Relaxed surfaces of Hf2AsTe2 (R-3m)

Miller indices refer to the conventional cell with roughly a = 3.9 Å, c = 29.7 Å. A slab's termination, or an adsorbate's site, needn't be the most stable one. Unless it was free, the lattice is the bulk crystal's, which may come from another functional.

A (02-27) slab (8 As, 16 Hf and 16 Te atoms), relaxed in r2SCAN+rVV10:
40
Lattice="3.8756 0 0 1.9378 21.3077 0 0 0 27.6569" pbc="T T F"
Te 3.876 20.997 6.89
Hf 1.938 19.378 8.048
As 3.876 17.507 8.34
Te 1.938 9.869 8.553
Te 3.876 13.736 9.066
Hf 1.938 15.838 9.125
Hf 3.876 8.197 9.643
As 1.938 6.323 9.914
Te 1.938 2.547 10.62
Hf 3.876 4.649 10.687
Te 1.938 20.288 10.653
Hf 3.876 18.17 11.103
As 1.938 16.387 11.605
Hf 3.876 14.528 11.906
Te 1.938 12.426 12.24
Te 3.876 9.059 12.258
Hf 1.938 6.945 12.698
As 3.876 5.161 13.175
Hf 1.938 3.308 13.475
Te 3.876 1.206 13.834
Te 3.876 19.037 13.823
Hf 1.938 16.934 14.182
As 3.876 15.081 14.482
Hf 1.938 13.297 14.959
Te 1.938 7.816 15.417
Te 3.876 11.183 15.399
Hf 3.876 5.714 15.751
As 1.938 3.855 16.052
Hf 3.876 2.072 16.554
Hf 3.876 15.593 16.969
Te 1.938 17.695 17.037
Te 3.876 21.262 17.004
As 1.938 13.919 17.743
Hf 3.876 12.045 18.014
Hf 1.938 4.404 18.532
Te 3.876 6.506 18.59
Te 1.938 10.373 19.104
As 3.876 2.735 19.317
Hf 1.938 0.864 19.609
Te 1.938 20.553 20.766

A (10-11) slab (5 As, 10 Hf and 10 Te atoms), relaxed in r2SCAN+rVV10:
25
Lattice="3.8756 0 0 -1.9378 9.9711 0 0 0 33.5295" pbc="T T F"
Te 0 2.031 7.091
Hf 1.938 1.294 8.932
As 1.938 9.786 10.109
Te 1.938 3.382 10.751
Hf 0 8.731 11.591
Hf 0 1.74 12.171
Te 1.938 6.906 12.623
As 1.938 0.437 13.507
Te 0 3.799 14.151
Hf 1.938 8.974 14.734
Hf 1.938 2.157 15.518
Te 0 7.281 16.001
As 0 0.753 16.765
Te 1.938 4.197 17.529
Hf 0 9.321 18.012
Hf 0 2.503 18.795
Te 1.938 7.679 19.378
As 1.938 1.07 20.023
Te 0 4.572 20.906
Hf 1.938 9.737 21.358
Hf 1.938 2.747 21.938
Te 0 8.095 22.779
As 0 1.691 23.421
Hf 1.938 0.212 24.597
Te 1.938 9.446 26.438

A (10-14) slab (6 As, 12 Hf and 12 Te atoms), relaxed in r2SCAN+rVV10:
30
Lattice="3.8756 0 0 0 10.8719 0 0 0 37.0942" pbc="T T F"
Te 0 9.097 7.414
Hf 1.938 8.972 9.392
Te 1.938 0.647 10.48
As 0 7.921 10.967
Hf 0 10.386 12.331
Hf 1.938 7.372 12.707
Te 0 2.1 13.574
As 1.938 9.566 13.999
Te 0 5.957 14.258
Hf 1.938 0.945 15.373
Hf 0 8.582 15.597
Te 1.938 3.488 16.691
As 0 0.011 17.011
Te 1.938 7.394 17.346
Hf 0 2.301 18.451
Hf 1.938 9.952 18.644
Te 0 4.86 19.748
As 1.938 1.37 20.083
Te 0 8.765 20.404
Hf 1.938 3.671 21.497
Hf 0 0.437 21.721
Te 1.938 6.296 22.836
As 0 2.687 23.095
Te 1.938 10.154 23.52
Hf 0 4.882 24.388
Hf 1.938 1.868 24.763
As 1.938 4.333 26.127
Te 0 0.735 26.614
Hf 0 3.282 27.702
Te 1.938 3.157 29.68

A (02-21) slab (7 As, 14 Hf and 14 Te atoms), relaxed in r2SCAN+rVV10:
35
Lattice="3.8756 0 0 -1.9378 19.8479 0 0 0 29.1485" pbc="T T F"
Te 1.938 2.151 6.875
Hf 0 1.134 8.578
Te 0 12.674 8.901
As 0 19.353 9.542
Hf 1.938 11.403 10.436
Te 0 2.928 10.687
Hf 1.938 18.08 10.865
As 0 9.665 11.183
Te 0 16.111 11.569
Hf 1.938 1.114 11.879
Hf 1.938 8.257 12.365
Te 1.938 12.968 12.706
Te 0 6.248 13.016
As 1.938 19.473 12.989
Hf 0 11.044 13.665
Hf 0 17.848 13.95
Te 1.938 2.887 14.11
As 1.938 9.451 14.574
Te 1.938 16.015 15.038
Hf 0 1.054 15.199
Hf 0 7.858 15.484
Te 0 12.654 16.132
As 0 19.277 16.16
Te 1.938 5.934 16.443
Hf 1.938 10.645 16.783
Hf 1.938 17.788 17.27
Te 0 2.791 17.579
As 0 9.237 17.965
Hf 1.938 0.822 18.284
Te 0 15.974 18.461
Hf 1.938 7.499 18.712
As 1.938 19.397 19.606
Te 0 6.228 20.248
Hf 0 17.768 20.57
Te 1.938 16.751 22.273

A (10-17) slab (6 As, 12 Hf and 12 Te atoms), relaxed in r2SCAN+rVV10:
30
Lattice="3.8756 0 0 -1.9378 12.6295 0 0 0 35.7766" pbc="T T F"
Te 1.938 4.42 7.684
Hf 0 4.781 9.632
Te 0 7.516 10.071
As 1.938 4.143 11.414
Hf 1.938 6.871 12.14
Te 1.938 9.678 12.73
Hf 0 4.027 13.233
As 0 6.468 13.957
Hf 0 8.977 14.751
Te 1.938 3.032 15.082
Te 0 11.769 15.4
Hf 1.938 5.903 15.75
As 1.938 8.476 16.567
Hf 1.938 11.05 17.401
Te 0 5.171 17.731
Te 0 1.215 18.045
Hf 0 7.965 18.376
As 0 10.54 19.209
Hf 1.938 0.483 20.027
Te 1.938 7.246 20.376
Te 1.938 3.354 20.695
Hf 1.938 10.039 21.026
As 1.938 12.548 21.82
Hf 0 2.359 22.544
Te 0 9.337 23.047
Hf 0 12.145 23.636
As 1.938 2.242 24.362
Te 1.938 11.5 25.705
Hf 0 1.605 26.145
Te 1.938 1.966 28.093

A (01-12) slab (5 As, 10 Hf and 10 Te atoms), relaxed in r2SCAN+rVV10:
25
Lattice="3.8756 0 0 0 10.1577 0 0 0 31.0045" pbc="T T F"
Te 0 1.66 6.95
Hf 1.938 0.248 8.353
As 0 8.599 8.92
Hf 1.938 7.087 9.951
Te 0 5.016 10.29
Te 1.938 1.555 10.782
Hf 0 9.681 11.527
As 1.938 7.997 12.329
Hf 0 6.234 12.992
Te 1.938 4.216 13.618
Te 0 0.791 14.084
Hf 1.938 8.939 14.806
As 0 7.2 15.502
Hf 1.938 5.462 16.199
Te 0 3.452 16.921
Te 1.938 0.026 17.387
Hf 0 8.166 18.013
As 1.938 6.403 18.675
Hf 0 4.719 19.477
Te 1.938 2.688 20.223
Te 0 9.385 20.714
Hf 1.938 7.314 21.053
As 0 5.802 22.085
Hf 1.938 3.995 22.652
Te 0 2.583 24.055
